Relaxed crystal structures

Y2Hf2O7 (Fd-3m), relaxed in r2SCAN0:
{"group": "Fd-3m", "origin": 2, "cell": {"a": 10.419}, "sites": [["Y", "16c", 0, 0, 0], ["Hf", "16d", 0.5, 0.5, 0.5], ["O", "8a", 0.125, 0.125, 0.125], ["O", "48f", 0.4117, 0.125, 0.125]]}

Sr2Hf7O16 (R-3), relaxed in r2SCAN0:
{"group": "R-3", "cell": {"a": 6.35, "c": 26.59}, "sites": [["Sr", "6c", 0, 0, 0.3337], ["Hf", "3a", 0, 0, 0], ["Hf", "18f", 0.0024, 0.3697, 0.8848], ["O", "6c", 0, 0, 0.2362], ["O", "6c", 0, 0, 0.4297], ["O", "18f", 0.0051, 0.2784, 0.9575], ["O", "18f", 0.0128, 0.287, 0.1367]]}

Hf2TiO6 (P42/mnm), relaxed in r2SCAN0:
{"group": "P4_2/mnm", "cell": {"a": 4.729, "c": 9.375}, "sites": [["Hf", "4e", 0, 0, 0.3329], ["Ti", "2a", 0, 0, 0], ["O", "4f", 0.2952, 0.2952, 0], ["O", "8j", 0.3096, 0.3096, 0.3416]]}

Hf2TiO6 (P21/c), relaxed in r2SCAN0:
{"group": "P2_1/c", "cell": {"a": 14.936, "b": 5.006, "c": 5.317, "beta": 97.37}, "sites": [["Hf", "4e", 0.0925, 0.0348, 0.2059], ["Hf", "4e", 0.4216, 0.0351, 0.2141], ["Ti", "4e", 0.7543, 0.035, 0.21], ["O", "4e", 0.0179, 0.2896, 0.3851], ["O", "4e", 0.3508, 0.317, 0.3748], ["O", "4e", 0.6925, 0.2989, 0.3578], ["O", "4e", 0.1483, 0.6988, 0.4076], ["O", "4e", 0.4838, 0.7537, 0.4742], ["O", "4e", 0.8139, 0.7973, 0.4531]]}

LaYO2(O2) (Cm), relaxed in r2SCAN0:
{"group": "Cm", "cell": {"a": 6.639, "b": 3.954, "c": 6.453, "beta": 98.12}, "sites": [["La", "2a", 0, 0, 0], ["Y", "2a", 0.3988, 0, 0.461], ["O", "2a", 0.0526, 0, 0.3857], ["O", "2a", 0.354, 0, 0.106], ["O", "2a", 0.6249, 0, 0.7853], ["O", "2a", 0.7805, 0, 0.6475]]}

Y3AlO6 (Cmc21), relaxed in r2SCAN0:
{"group": "Cmc2_1", "cell": {"a": 8.781, "b": 11.008, "c": 5.328}, "sites": [["Y", "4a", 0, 0.1033, 0], ["Y", "8b", 0.1927, 0.394, 0.0442], ["Al", "4a", 0, 0.3056, 0.5818], ["O", "4a", 0, 0.2868, 0.2545], ["O", "4a", 0, 0.4543, 0.7077], ["O", "8b", 0.1527, 0.238, 0.7453], ["O", "8b", 0.1605, 0.0157, 0.2735]]}

Cs2Hf2O5 (C2/m), relaxed in r2SCAN0:
{"group": "C2/m", "cell": {"a": 12.242, "b": 3.965, "c": 7.578, "beta": 99.81}, "sites": [["Cs", "4i", 0.3924, 0, 0.6315], ["Hf", "4i", 0.1448, 0, 0.9134], ["O", "2a", 0, 0, 0], ["O", "4i", 0.1209, 0, 0.6643], ["O", "4i", 0.319, 0, 0.0134]]}

LaYO2(O2) (P21/m), relaxed in r2SCAN0:
{"group": "P2_1/m", "cell": {"a": 8.427, "b": 3.935, "c": 6.251, "beta": 110.23}, "sites": [["La", "2e", 0.8248, 0.25, 0.2852], ["Y", "2e", 0.3304, 0.25, 0.3387], ["O", "2e", 0.6684, 0.75, 0.0261], ["O", "2e", 0.1553, 0.25, -0.0297], ["O", "2e", 0.8797, 0.75, 0.5287], ["O", "2e", 0.6198, 0.25, 0.4958]]}

La2O2(O2) (P21/m), no spin, relaxed in r2SCAN0:
{"group": "P2_1/m", "cell": {"a": 7.862, "b": 4.072, "c": 5.996, "beta": 92.72}, "sites": [["La", "2e", 0.8797, 0.25, 0.2044], ["La", "2e", 0.3789, 0.25, 0.2125], ["O", "2e", 0.6196, 0.25, 0.0028], ["O", "2e", 0.1277, 0.25, -0.0259], ["O", "2e", 0.8316, 0.25, 0.6106], ["O", "2e", 0.6594, 0.25, 0.5045]]}
